Relaxed structures from a DFT study of the coincidence interface of IrAl(110) with O-terminated α-quartz SiO2(0001)

They can include metastable forms and reference structures, such as a clean host or a free molecule. Learned potentials proposed many of the starting structures, and made any amorphous part.

A periodic cell (Al63Ir63O72Si30), relaxed in r2SCAN with the first 38 atoms held:
228
Lattice="0 8.4671 0 -14.9678 0 0 -0.5957 -0.9874 24.3808" pbc="T T T"
Al -13.631 1.872 0.315
Al -1.546 6.118 0.347
Al -4.336 1.842 0.51
Al -7.035 6.009 0.522
Al -10.235 1.601 0.929
Al -10.325 6.021 0.856
Al -1.376 1.679 1.048
Al -7.314 1.723 1.083
Al -13.239 5.797 1.122
Ir -11.656 3.868 1.235
Al -4.308 5.951 1.17
Ir -8.664 8.09 1.24
Ir -5.744 3.912 1.31
Ir -14.895 3.961 1.297
Ir -8.651 4.042 1.282
Ir -2.749 4.044 1.328
Ir -14.698 8.233 1.304
Ir -11.919 8.235 1.289
Ir -2.847 8.153 1.309
Ir -5.692 8.268 1.304
Si -12.256 1.558 22.589
Si -9.775 5.786 22.643
Si -7.332 1.705 22.841
Si -14.774 5.717 22.809
Si -2.221 1.683 22.885
Si -4.747 5.97 22.866
O -13.634 0.93 23.075
O -1.036 4.882 23.404
O -11.019 5.281 23.504
O -5.954 1.797 23.716
O -8.52 5.962 23.684
O -3.39 6.124 23.746
O -8.517 1.455 23.924
O -11.308 1.643 23.922
O -3.344 1.231 24.012
O -0.981 1.627 23.984
O -5.861 5.511 24.011
O -13.757 5.891 24.083
Ir -8.782 1.665 3.24
Al -13.245 3.766 3.175
Al -10.243 3.794 3.221
Ir -11.766 5.905 3.245
Al -10.27 8.019 3.163
Al -1.273 8.024 3.238
Ir -14.773 1.715 3.296
Ir -11.75 1.673 3.28
Ir -5.782 1.693 3.308
Ir -2.79 1.679 3.286
Al -7.265 3.805 3.262
Al -4.27 3.784 3.282
Al -1.304 3.818 3.315
Ir -14.751 5.91 3.282
Ir -8.783 5.918 3.279
Ir -5.787 5.916 3.29
Ir -2.772 5.942 3.335
Al -13.282 8.047 3.305
Al -7.262 8.014 3.258
Al -4.282 8.046 3.315
Al -13.261 1.691 5.334
Al -10.285 1.679 5.316
Al -7.279 1.679 5.332
Al -1.296 1.69 5.342
Al -13.277 5.918 5.321
Al -10.268 5.918 5.317
Al -7.287 5.922 5.332
Al -4.278 1.685 5.359
Ir -14.753 3.797 5.397
Ir -11.772 3.803 5.364
Ir -8.776 3.781 5.367
Ir -5.779 3.8 5.398
Ir -2.79 3.806 5.408
Al -4.284 5.927 5.35
Al -1.275 5.931 5.367
Ir -14.77 8.046 5.402
Ir -11.766 8.016 5.375
Ir -8.784 8.037 5.37
Ir -5.784 8.027 5.401
Ir -2.779 8.036 5.423
Ir -11.771 1.676 7.442
Ir -8.788 1.675 7.44
Ir -11.78 5.911 7.441
Ir -8.773 5.902 7.427
Ir -14.767 1.675 7.479
Ir -5.774 1.666 7.455
Ir -2.787 1.691 7.477
Al -13.28 3.801 7.504
Al -10.283 3.79 7.488
Al -7.271 3.789 7.494
Al -4.29 3.796 7.522
Al -1.267 3.801 7.509
Ir -14.764 5.927 7.473
Ir -5.781 5.915 7.461
Ir -2.787 5.908 7.48
Al -13.274 8.032 7.529
Al -10.276 8.03 7.495
Al -7.284 8.028 7.514
Al -4.275 8.033 7.542
Al -1.303 8.039 7.563
Al -7.278 1.702 9.545
Ir -11.776 3.795 9.535
Ir -8.79 3.782 9.529
Ir -5.764 3.783 9.541
Al -10.264 5.923 9.498
Ir -8.774 8.042 9.549
Al -13.256 1.704 9.585
Al -10.301 1.674 9.603
Al -4.285 1.673 9.649
Al -1.315 1.671 9.649
Ir -14.782 3.821 9.579
Ir -2.761 3.802 9.561
Al -13.311 5.905 9.635
Al -7.29 5.892 9.58
Al -4.283 5.932 9.612
Al -1.298 5.95 9.646
Ir -14.747 8.032 9.618
Ir -11.776 8.035 9.565
Ir -5.813 8.035 9.589
Ir -2.814 8.051 9.594
Ir -11.713 5.851 11.536
Ir -8.829 5.855 11.549
Ir -14.74 1.672 11.585
Ir -8.783 1.675 11.595
Ir -5.826 1.736 11.637
Ir -5.848 5.741 11.597
Ir -11.746 1.72 11.683
Al -10.294 3.8 11.729
Ir -14.828 5.957 11.739
Ir -2.805 6.087 11.675
Ir -2.874 1.545 11.776
Al -4.119 3.844 11.757
Ir -7.34 -0.454 11.916
Ir -13.217 -0.427 11.907
Ir -1.282 3.791 11.967
Al -10.304 7.901 12.241
Al -13.297 3.744 12.256
Al -7.36 3.668 12.301
Al -1.154 -0.362 12.441
Al -4.643 7.825 12.373
Al -7.286 6.029 13.603
Al -4.563 1.61 13.728
Al -10.05 1.677 13.682
Al -12.891 6.06 13.661
Al -1.129 2.236 13.939
Al -1.931 5.27 13.886
O -10.362 -0.049 14.113
O -13.141 4.271 14.08
O -7.627 4.269 14.081
O -4.847 -0.115 14.234
O -1.078 0.313 14.207
O -2.276 3.762 14.834
O -9.53 2.621 15.001
O -14.818 2.509 15.094
O -2.003 6.521 15.088
O -12.183 6.722 15.079
O -6.858 6.768 15.08
O -4.535 2.533 15.157
Si -8.469 3.745 15.416
Si -11.171 -0.58 15.47
Si -5.852 -0.54 15.499
Si -13.793 3.655 15.488
Si -1.347 -0.577 15.588
Si -3.529 3.541 15.874
O -6.681 0.762 15.972
O -9.246 5.029 15.998
O -11.956 0.7 16.054
O -14.538 4.944 16.13
O -4.304 4.908 16.23
O -2.263 0.454 16.442
O -12.654 3.145 16.528
O -7.412 3.215 16.517
O -10.051 7.435 16.549
O -15.055 7.476 16.55
O -4.928 7.434 16.727
Si -12.125 1.784 17.24
Si -6.964 1.806 17.173
O -2.86 2.933 17.21
Si -9.51 6.062 17.209
Si -14.59 6.087 17.271
Si -4.518 6.022 17.383
Si -2.264 1.506 17.67
O -13.141 6.286 17.943
O -10.698 2.009 17.96
O -8.142 6.314 18.028
O -8.151 1.258 18.121
O -5.623 2.02 18.052
O -0.785 1.74 18.231
O -10.631 5.472 18.21
O -3.139 6.253 18.164
O -13.178 1.255 18.355
O -5.644 5.55 18.439
O -0.645 5.591 18.435
O -3.261 0.968 18.816
Si -9.537 1.433 18.929
Si -12.028 5.728 18.976
Si -7.1 5.718 19.105
Si -14.524 1.44 19.224
Si -2.041 5.766 19.224
Si -4.717 1.49 19.277
O -9.923 -0.01 19.549
O -12.474 4.322 19.628
O -7.565 4.268 19.638
O -5.435 0.231 19.959
O -2.531 4.407 19.963
O -14.858 0.101 20.072
O -9.35 2.454 20.166
O -11.861 6.82 20.15
O -14.388 2.67 20.259
O -4.526 2.686 20.348
O -7.04 6.698 20.398
O -1.911 6.898 20.359
Si -10.842 -0.561 20.767
Si -8.481 3.639 20.811
Si -13.341 3.747 20.863
Si -3.549 3.762 21.035
Si -6.255 -0.55 21.088
Si -0.954 -0.522 21.113
O -11.634 0.679 21.395
O -9.44 4.753 21.442
O -14.147 4.964 21.537
O -1.935 0.609 21.741
O -4.513 4.865 21.724
O -7.274 0.45 21.822
O -9.977 7.23 21.941
O -12.418 3.049 21.979
O -7.534 3.064 21.999
O -2.673 3.048 22.2
O -5.205 7.357 22.199
O -15.186 7.198 22.326

A periodic cell (Al63Ir63O72Si30), relaxed in r2SCAN with the first 38 atoms held:
228
Lattice="0 8.4671 0 -14.9678 0 0 -0.5957 -0.9874 24.3808" pbc="T T T"
Al -13.631 1.872 0.315
Al -1.546 6.118 0.347
Al -4.336 1.842 0.51
Al -7.035 6.009 0.522
Al -10.235 1.601 0.929
Al -10.325 6.021 0.856
Al -1.376 1.679 1.048
Al -7.314 1.723 1.083
Al -13.239 5.797 1.122
Ir -11.656 3.868 1.235
Al -4.308 5.951 1.17
Ir -8.664 8.09 1.24
Ir -5.744 3.912 1.31
Ir -14.895 3.961 1.297
Ir -8.651 4.042 1.282
Ir -2.749 4.044 1.328
Ir -14.698 8.233 1.304
Ir -11.919 8.235 1.289
Ir -2.847 8.153 1.309
Ir -5.692 8.268 1.304
Si -12.256 1.558 22.589
Si -9.775 5.786 22.643
Si -7.332 1.705 22.841
Si -14.774 5.717 22.809
Si -2.221 1.683 22.885
Si -4.747 5.97 22.866
O -13.634 0.93 23.075
O -1.036 4.882 23.404
O -11.019 5.281 23.504
O -5.954 1.797 23.716
O -8.52 5.962 23.684
O -3.39 6.124 23.746
O -8.517 1.455 23.924
O -11.308 1.643 23.922
O -3.344 1.231 24.012
O -0.981 1.627 23.984
O -5.861 5.511 24.011
O -13.757 5.891 24.083
Ir -8.783 1.665 3.24
Al -13.243 3.768 3.177
Al -10.245 3.797 3.224
Ir -11.767 5.907 3.245
Al -10.273 8.019 3.161
Al -1.272 8.025 3.236
Ir -14.774 1.717 3.295
Ir -11.751 1.673 3.281
Ir -5.782 1.693 3.309
Ir -2.791 1.68 3.286
Al -7.268 3.806 3.264
Al -4.271 3.785 3.284
Al -1.304 3.819 3.317
Ir -14.751 5.909 3.283
Ir -8.785 5.921 3.277
Ir -5.789 5.916 3.289
Ir -2.773 5.942 3.335
Al -13.283 8.047 3.304
Al -7.264 8.014 3.255
Al -4.281 8.047 3.313
Al -13.264 1.694 5.332
Al -10.289 1.683 5.313
Al -7.281 1.683 5.33
Al -1.298 1.692 5.34
Al -13.275 5.919 5.322
Al -10.271 5.918 5.317
Al -7.292 5.92 5.332
Al -4.287 5.926 5.35
Al -4.279 1.689 5.359
Ir -14.753 3.798 5.402
Ir -11.773 3.806 5.368
Ir -8.779 3.783 5.368
Ir -5.783 3.8 5.402
Ir -2.793 3.807 5.411
Al -1.276 5.93 5.367
Ir -14.772 8.046 5.402
Ir -11.769 8.018 5.375
Ir -8.786 8.037 5.369
Ir -5.785 8.028 5.397
Ir -2.778 8.037 5.419
Ir -11.776 1.678 7.439
Ir -8.787 1.678 7.435
Ir -11.782 5.91 7.446
Ir -8.774 5.9 7.427
Ir -14.773 1.678 7.476
Ir -5.781 1.672 7.458
Ir -2.791 1.694 7.478
Al -13.271 3.803 7.521
Al -10.285 3.794 7.503
Al -7.287 3.795 7.506
Al -4.296 3.8 7.532
Al -1.272 3.803 7.514
Ir -14.765 5.926 7.473
Ir -5.787 5.916 7.464
Ir -2.791 5.908 7.478
Al -13.274 8.032 7.532
Al -10.293 8.028 7.49
Al -7.287 8.027 7.497
Al -4.265 8.035 7.521
Al -1.304 8.04 7.561
Al -7.287 1.693 9.545
Al -10.252 5.936 9.51
Ir -8.77 8.019 9.51
Ir -5.787 8.034 9.546
Al -13.272 1.71 9.552
Al -10.298 1.667 9.563
Al -4.286 1.68 9.649
Al -1.325 1.671 9.648
Ir -14.789 3.828 9.583
Ir -11.757 3.811 9.569
Ir -8.789 3.794 9.568
Ir -5.786 3.804 9.555
Ir -2.773 3.805 9.573
Al -13.305 5.914 9.631
Al -7.303 5.902 9.608
Al -4.287 5.932 9.625
Al -1.303 5.957 9.627
Ir -14.76 8.037 9.617
Ir -11.788 8.025 9.582
Ir -2.825 8.049 9.59
Ir -8.811 1.535 11.547
Ir -11.692 5.87 11.538
Ir -11.793 1.647 11.574
Ir -14.738 1.682 11.576
Ir -5.833 1.722 11.623
Ir -5.859 5.861 11.636
Ir -8.812 5.957 11.63
Al -7.274 -0.423 11.706
Al -4.19 3.86 11.744
Ir -14.839 5.925 11.705
Ir -2.787 6.046 11.673
Ir -2.889 1.562 11.773
Ir -13.271 -0.453 11.943
Ir -10.315 3.76 11.944
Ir -1.259 3.766 11.976
Al -13.225 3.751 12.236
Al -7.541 3.611 12.263
Al -10.389 7.944 12.276
Al -1.159 -0.359 12.424
Al -4.452 7.834 12.381
Al -7.273 5.868 13.647
Al -4.589 1.626 13.714
Al -10.039 1.824 13.653
Al -12.873 6.07 13.669
Al -1.95 5.251 13.89
Al -1.136 2.239 13.957
O -10.435 0.074 14.083
O -7.574 4.148 14.122
O -13.139 4.28 14.072
O -4.858 -0.104 14.215
O -1.093 0.314 14.202
O -2.275 3.739 14.844
O -6.923 6.839 14.996
O -14.803 2.504 15.091
O -9.463 2.519 15.11
O -2.003 6.511 15.084
O -12.141 6.733 15.071
O -4.543 2.526 15.157
Si -11.155 -0.54 15.456
Si -5.872 -0.53 15.47
Si -13.783 3.655 15.482
Si -8.442 3.69 15.468
Si -1.351 -0.583 15.581
Si -3.534 3.521 15.881
O -6.674 0.776 15.975
O -9.218 5.005 15.986
O -11.968 0.682 16.109
O -14.531 4.942 16.124
O -4.303 4.892 16.232
O -2.267 0.44 16.447
O -12.641 3.147 16.521
O -9.993 7.443 16.479
O -15.054 7.473 16.536
O -7.379 3.23 16.597
O -4.966 7.398 16.689
Si -6.946 1.796 17.202
O -2.866 2.915 17.216
Si -9.501 6.067 17.172
Si -12.115 1.797 17.262
Si -14.598 6.086 17.264
Si -4.531 6.012 17.377
Si -2.255 1.494 17.674
O -10.682 2.025 17.973
O -13.159 6.291 17.951
O -8.144 6.309 18.016
O -8.134 1.24 18.144
O -5.595 1.991 18.067
O -0.772 1.741 18.219
O -10.645 5.502 18.164
O -3.158 6.27 18.162
O -13.164 1.286 18.387
O -5.651 5.542 18.439
O -0.667 5.589 18.414
O -3.233 0.956 18.837
Si -9.527 1.43 18.938
Si -12.029 5.734 18.963
Si -7.109 5.716 19.101
Si -14.523 1.454 19.234
Si -2.056 5.771 19.215
Si -4.694 1.47 19.296
O -9.927 -0.013 19.546
O -12.466 4.323 19.62
O -7.57 4.268 19.64
O -5.413 0.207 19.965
O -2.547 4.411 19.952
O -14.863 0.114 20.077
O -11.856 6.814 20.147
O -9.34 2.443 20.182
O -14.402 2.689 20.265
O -4.518 2.668 20.366
O -7.049 6.7 20.392
O -1.909 6.897 20.353
Si -10.843 -0.563 20.766
Si -8.479 3.638 20.818
Si -13.336 3.754 20.859
Si -3.548 3.76 21.038
Si -6.258 -0.555 21.087
Si -0.957 -0.521 21.113
O -11.636 0.674 21.397
O -9.443 4.751 21.443
O -14.136 4.974 21.537
O -1.942 0.605 21.743
O -4.513 4.864 21.725
O -7.271 0.458 21.813
O -9.975 7.229 21.94
O -12.415 3.047 21.971
O -7.53 3.071 22.008
O -2.662 3.052 22.2
O -5.215 7.354 22.205
O -15.19 7.198 22.326

A periodic cell (Al63Ir63O72Si30), relaxed in r2SCAN with the first 38 atoms held:
228
Lattice="0 8.4671 0.004 -14.9678 0 -0.0137 -0.5733 -0.9758 24.3797" pbc="T T T"
Al -13.63 1.872 0.315
Al -1.545 6.118 0.347
Al -4.335 1.843 0.51
Al -7.034 6.009 0.522
Al -10.233 1.601 0.929
Al -10.323 6.021 0.856
Al -1.374 1.68 1.048
Al -7.312 1.724 1.083
Al -13.237 5.799 1.122
Ir -11.654 3.869 1.235
Al -4.306 5.953 1.17
Ir -8.662 8.091 1.244
Ir -5.742 3.913 1.31
Ir -14.893 3.962 1.284
Ir -8.648 4.043 1.282
Ir -2.746 4.045 1.328
Ir -14.695 8.234 1.294
Ir -11.917 8.236 1.293
Ir -2.844 8.154 1.313
Ir -5.69 8.269 1.308
Si -12.215 1.579 22.589
Si -9.733 5.807 22.643
Si -7.29 1.727 22.841
Si -14.732 5.739 22.809
Si -2.179 1.705 22.885
Si -4.705 5.992 22.866
O -13.592 0.952 23.075
O -0.993 4.904 23.404
O -10.976 5.304 23.504
O -5.91 1.82 23.716
O -8.476 5.984 23.684
O -3.346 6.147 23.746
O -8.473 1.478 23.924
O -11.264 1.665 23.922
O -3.3 1.253 24.012
O -0.937 1.65 23.984
O -5.817 5.534 24.011
O -13.712 5.914 24.083
Ir -8.778 1.67 3.242
Al -13.239 3.773 3.177
Al -10.239 3.802 3.224
Ir -11.761 5.91 3.246
Al -10.268 8.024 3.166
Al -1.267 8.03 3.238
Ir -14.766 1.723 3.28
Ir -11.744 1.68 3.28
Ir -5.778 1.698 3.308
Ir -2.784 1.685 3.283
Al -7.263 3.812 3.262
Al -4.266 3.791 3.282
Al -1.299 3.825 3.315
Ir -14.744 5.914 3.268
Ir -8.78 5.925 3.279
Ir -5.784 5.922 3.287
Ir -2.767 5.948 3.33
Al -7.259 8.019 3.259
Al -13.277 8.053 3.307
Al -4.278 8.052 3.316
Al -13.254 1.701 5.335
Al -10.282 1.691 5.319
Al -7.274 1.691 5.334
Al -1.286 1.7 5.337
Al -13.268 5.927 5.323
Al -10.26 5.927 5.322
Al -7.284 5.931 5.334
Al -4.279 5.935 5.345
Al -4.273 1.697 5.355
Ir -14.746 3.806 5.386
Ir -11.765 3.813 5.367
Ir -8.769 3.791 5.37
Ir -5.777 3.81 5.394
Ir -2.783 3.815 5.401
Al -1.269 5.939 5.362
Ir -11.761 8.027 5.375
Ir -8.78 8.047 5.373
Ir -5.78 8.038 5.4
Ir -2.771 8.046 5.415
Ir -14.761 8.054 5.388
Ir -11.765 1.689 7.446
Ir -8.779 1.694 7.444
Ir -11.769 5.926 7.444
Ir -8.764 5.918 7.437
Ir -14.759 1.687 7.464
Ir -5.771 1.679 7.455
Ir -2.776 1.697 7.459
Al -13.273 3.814 7.515
Al -10.272 3.807 7.492
Al -7.252 3.809 7.505
Al -4.291 3.811 7.506
Al -1.267 3.813 7.516
Ir -14.757 5.939 7.457
Ir -5.778 5.932 7.458
Ir -2.776 5.924 7.462
Al -13.264 8.045 7.533
Al -10.282 8.044 7.488
Al -7.279 8.042 7.511
Al -4.259 8.044 7.528
Al -1.291 8.051 7.557
Ir -11.75 3.812 9.532
Ir -8.759 3.818 9.534
Ir -2.795 3.832 9.524
Al -10.247 5.938 9.526
Ir -8.789 8.053 9.527
Al -13.25 1.729 9.59
Al -10.3 1.692 9.606
Al -7.269 1.711 9.552
Al -4.253 1.69 9.611
Al -1.302 1.702 9.635
Ir -14.784 3.836 9.57
Ir -5.743 3.813 9.559
Al -13.296 5.914 9.616
Al -7.262 5.914 9.622
Al -4.273 5.951 9.594
Al -1.295 5.957 9.639
Ir -11.769 8.047 9.578
Ir -5.793 8.039 9.563
Ir -14.733 8.052 9.606
Ir -2.788 8.059 9.585
Ir -11.725 5.848 11.534
Ir -14.736 1.733 11.588
Ir -8.793 1.693 11.583
Ir -5.77 1.67 11.573
Ir -5.771 5.877 11.645
Ir -8.78 5.964 11.619
Al -7.318 -0.383 11.698
Ir -2.834 1.488 11.733
Ir -11.758 1.75 11.672
Al -10.23 3.841 11.721
Ir -14.786 5.9 11.673
Ir -2.81 6.13 11.676
Ir -13.253 -0.407 11.932
Ir -4.096 3.821 11.997
Ir -1.436 3.788 11.974
Al -7.23 3.643 12.231
Al -10.418 7.919 12.24
Al -13.287 3.763 12.256
Al -1.033 -0.368 12.446
Al -4.504 7.924 12.417
Al -7.262 5.903 13.621
Al -10.01 1.682 13.676
Al -4.57 1.817 13.695
Al -12.878 6.083 13.667
Al -2.105 5.187 13.909
Al -1.072 2.249 13.971
O -10.372 -0.033 14.1
O -7.525 4.173 14.091
O -13.131 4.297 14.079
O -4.842 0.018 14.189
O -1.086 0.317 14.212
O -2.227 3.681 14.92
O -6.857 6.878 14.949
O -9.49 2.596 15.021
O -2.032 6.505 15.049
O -14.738 2.487 15.097
O -12.169 6.73 15.087
O -4.514 2.475 15.27
Si -5.821 -0.483 15.438
Si -8.416 3.71 15.421
Si -11.151 -0.574 15.465
Si -13.741 3.656 15.493
Si -1.363 -0.603 15.569
O -6.666 0.772 15.995
Si -3.496 3.486 15.954
O -9.17 5.033 15.958
O -11.925 0.696 16.083
O -14.508 4.914 16.159
O -4.24 4.883 16.258
O -2.25 0.428 16.461
O -12.583 3.158 16.518
O -15.055 7.443 16.494
O -10.007 7.431 16.516
O -7.382 3.219 16.561
O -4.896 7.409 16.633
Si -12.068 1.802 17.25
Si -6.915 1.811 17.203
Si -9.479 6.054 17.175
O -2.826 2.906 17.297
Si -14.572 6.083 17.268
Si -4.487 6.037 17.365
Si -2.225 1.464 17.703
O -13.13 6.311 17.948
O -10.633 2.026 17.957
O -8.13 6.314 18.023
O -5.563 2.023 18.064
O -8.089 1.261 18.166
O -0.735 1.695 18.233
O -10.622 5.464 18.153
O -3.128 6.301 18.174
O -13.117 1.292 18.377
O -5.627 5.588 18.415
O -0.636 5.606 18.43
O -3.217 0.927 18.855
Si -9.488 1.448 18.943
Si -11.999 5.739 18.954
Si -7.077 5.736 19.098
Si -14.471 1.449 19.237
Si -2.024 5.799 19.224
Si -4.668 1.487 19.295
O -9.885 0.007 19.554
O -12.445 4.335 19.615
O -7.523 4.281 19.636
O -5.411 0.238 19.962
O -2.513 4.441 19.963
O -14.79 0.114 20.081
O -11.804 6.822 20.132
O -9.315 2.474 20.18
O -14.364 2.694 20.26
O -4.474 2.686 20.36
O -7.019 6.714 20.393
O -1.868 6.926 20.359
Si -10.806 -0.548 20.762
Si -8.439 3.659 20.813
Si -13.307 3.767 20.857
Si -3.512 3.779 21.041
Si -6.231 -0.539 21.086
Si -0.908 -0.5 21.115
O -11.605 0.687 21.395
O -9.394 4.777 21.441
O -14.103 4.989 21.536
O -1.889 0.635 21.739
O -4.48 4.879 21.73
O -7.242 0.468 21.826
O -9.941 7.25 21.943
O -12.377 3.066 21.967
O -7.488 3.086 21.999
O -2.626 3.073 22.203
O -5.174 7.372 22.196
O -15.151 7.22 22.323

A periodic cell (Al63Ir63O72Si30), relaxed in r2SCAN with the first 38 atoms held:
228
Lattice="0 8.4671 0 -14.9678 0 0 -0.5509 -0.9643 24.3807" pbc="T T T"
Al -13.63 1.872 0.315
Al -1.545 6.118 0.347
Al -4.335 1.843 0.51
Al -7.034 6.009 0.522
Al -10.233 1.601 0.929
Al -10.323 6.021 0.856
Al -1.374 1.68 1.048
Al -7.312 1.724 1.083
Al -13.237 5.799 1.122
Ir -11.654 3.869 1.235
Al -4.306 5.953 1.17
Ir -8.662 8.091 1.24
Ir -5.742 3.913 1.31
Ir -14.893 3.962 1.297
Ir -8.648 4.043 1.282
Ir -2.746 4.045 1.328
Ir -14.695 8.234 1.304
Ir -11.917 8.236 1.289
Ir -2.844 8.154 1.309
Ir -5.69 8.269 1.304
Si -12.215 1.579 22.589
Si -9.733 5.807 22.643
Si -7.29 1.727 22.841
Si -14.732 5.739 22.809
Si -2.179 1.705 22.885
Si -4.705 5.992 22.866
O -13.592 0.952 23.075
O -0.993 4.904 23.404
O -10.976 5.304 23.504
O -5.91 1.82 23.716
O -8.476 5.984 23.684
O -3.346 6.147 23.746
O -8.473 1.478 23.924
O -11.264 1.665 23.922
O -3.3 1.253 24.012
O -0.937 1.65 23.984
O -5.817 5.534 24.011
O -13.712 5.914 24.083
Ir -8.778 1.671 3.242
Al -13.239 3.773 3.177
Al -10.239 3.803 3.224
Ir -11.761 5.91 3.246
Al -10.268 8.025 3.162
Al -1.267 8.031 3.234
Ir -14.766 1.723 3.294
Ir -11.744 1.68 3.28
Ir -5.778 1.698 3.307
Ir -2.784 1.685 3.283
Al -7.262 3.813 3.262
Al -4.266 3.792 3.282
Al -1.298 3.825 3.315
Ir -14.744 5.915 3.282
Ir -8.78 5.925 3.279
Ir -5.783 5.922 3.287
Ir -2.767 5.948 3.33
Al -7.259 8.02 3.255
Al -13.277 8.054 3.303
Al -4.278 8.053 3.312
Al -13.254 1.702 5.335
Al -10.281 1.692 5.319
Al -7.273 1.691 5.334
Al -1.286 1.701 5.337
Al -13.268 5.928 5.323
Al -10.26 5.928 5.322
Al -7.284 5.932 5.334
Al -4.278 5.936 5.345
Al -4.273 1.697 5.355
Ir -14.745 3.807 5.399
Ir -11.764 3.814 5.367
Ir -8.769 3.791 5.37
Ir -5.777 3.811 5.394
Ir -2.783 3.815 5.401
Al -1.269 5.94 5.362
Ir -11.76 8.027 5.371
Ir -8.779 8.048 5.369
Ir -5.78 8.039 5.395
Ir -2.77 8.046 5.411
Ir -14.761 8.055 5.398
Ir -11.764 1.69 7.445
Ir -8.779 1.695 7.444
Ir -11.769 5.926 7.444
Ir -8.763 5.918 7.437
Ir -14.758 1.688 7.477
Ir -5.77 1.679 7.455
Ir -2.775 1.698 7.459
Al -13.273 3.815 7.515
Al -10.271 3.808 7.491
Al -7.251 3.809 7.505
Al -4.29 3.812 7.506
Al -1.267 3.814 7.516
Ir -14.756 5.94 7.47
Ir -5.778 5.933 7.458
Ir -2.775 5.925 7.462
Al -13.264 8.046 7.529
Al -10.282 8.045 7.484
Al -7.278 8.042 7.507
Al -4.258 8.045 7.524
Al -1.29 8.052 7.553
Ir -11.749 3.813 9.531
Ir -8.758 3.819 9.534
Ir -2.794 3.833 9.524
Al -10.247 5.939 9.525
Ir -8.788 8.054 9.523
Al -13.249 1.729 9.59
Al -10.299 1.693 9.606
Al -7.269 1.712 9.552
Al -4.252 1.691 9.611
Al -1.301 1.703 9.635
Ir -14.784 3.837 9.583
Ir -5.743 3.814 9.559
Al -13.295 5.915 9.616
Al -7.262 5.915 9.622
Al -4.272 5.952 9.594
Al -1.295 5.958 9.638
Ir -11.769 8.048 9.574
Ir -5.793 8.04 9.559
Ir -14.732 8.053 9.616
Ir -2.788 8.06 9.58
Ir -11.725 5.849 11.534
Ir -14.735 1.734 11.601
Ir -8.792 1.693 11.583
Ir -5.769 1.67 11.573
Ir -5.77 5.878 11.645
Ir -8.78 5.965 11.619
Al -7.317 -0.382 11.697
Ir -2.834 1.488 11.733
Ir -11.757 1.75 11.672
Al -10.23 3.842 11.721
Ir -14.785 5.9 11.686
Ir -2.81 6.13 11.675
Ir -13.254 -0.407 11.936
Ir -4.096 3.822 11.997
Ir -1.435 3.788 11.974
Al -7.229 3.643 12.23
Al -10.418 7.92 12.235
Al -13.287 3.764 12.255
Al -1.033 -0.367 12.445
Al -4.503 7.925 12.412
Al -7.26 5.903 13.621
Al -10.011 1.683 13.675
Al -4.57 1.818 13.694
Al -12.876 6.083 13.662
Al -2.105 5.186 13.909
Al -1.071 2.249 13.971
O -10.371 -0.033 14.1
O -7.524 4.173 14.091
O -13.13 4.297 14.078
O -4.841 0.018 14.189
O -1.086 0.317 14.211
O -2.226 3.681 14.92
O -6.856 6.877 14.949
O -9.49 2.596 15.02
O -2.031 6.504 15.048
O -14.737 2.487 15.097
O -12.167 6.729 15.087
O -4.513 2.474 15.271
Si -5.819 -0.484 15.442
Si -8.416 3.71 15.419
Si -11.149 -0.574 15.469
Si -13.74 3.656 15.492
Si -1.362 -0.603 15.572
O -6.665 0.771 15.995
Si -3.495 3.485 15.954
O -9.17 5.032 15.957
O -11.924 0.696 16.083
O -14.507 4.914 16.158
O -4.239 4.883 16.259
O -2.25 0.427 16.461
O -12.582 3.158 16.517
O -15.054 7.443 16.507
O -10.005 7.431 16.516
O -7.382 3.218 16.559
O -4.895 7.408 16.632
Si -12.067 1.802 17.249
Si -6.915 1.811 17.202
Si -9.478 6.054 17.175
O -2.824 2.905 17.297
Si -14.571 6.082 17.266
Si -4.485 6.036 17.365
Si -2.225 1.462 17.703
O -13.129 6.31 17.947
O -10.633 2.026 17.956
O -8.128 6.314 18.021
O -5.563 2.024 18.063
O -8.088 1.261 18.165
O -0.735 1.691 18.235
O -10.62 5.465 18.154
O -3.126 6.301 18.173
O -13.117 1.292 18.376
O -5.625 5.589 18.416
O -0.634 5.605 18.428
O -3.218 0.925 18.853
Si -9.488 1.448 18.943
Si -11.997 5.74 18.954
Si -7.076 5.736 19.098
Si -14.47 1.45 19.238
Si -2.022 5.8 19.224
Si -4.668 1.488 19.294
O -9.884 0.007 19.554
O -12.443 4.336 19.616
O -7.522 4.282 19.636
O -5.412 0.241 19.963
O -2.51 4.443 19.965
O -14.785 0.115 20.099
O -11.805 6.824 20.131
O -9.315 2.475 20.179
O -14.363 2.697 20.257
O -4.472 2.688 20.357
O -7.019 6.714 20.392
O -1.865 6.93 20.356
Si -10.806 -0.547 20.765
Si -8.438 3.659 20.813
Si -13.306 3.768 20.857
Si -3.51 3.78 21.041
Si -6.232 -0.539 21.09
Si -0.906 -0.499 21.12
O -11.604 0.688 21.395
O -9.394 4.776 21.442
O -14.102 4.99 21.535
O -1.888 0.636 21.738
O -4.48 4.879 21.73
O -7.242 0.467 21.828
O -9.941 7.25 21.942
O -12.378 3.066 21.968
O -7.487 3.086 21.998
O -2.626 3.073 22.203
O -5.174 7.371 22.195
O -15.152 7.22 22.339
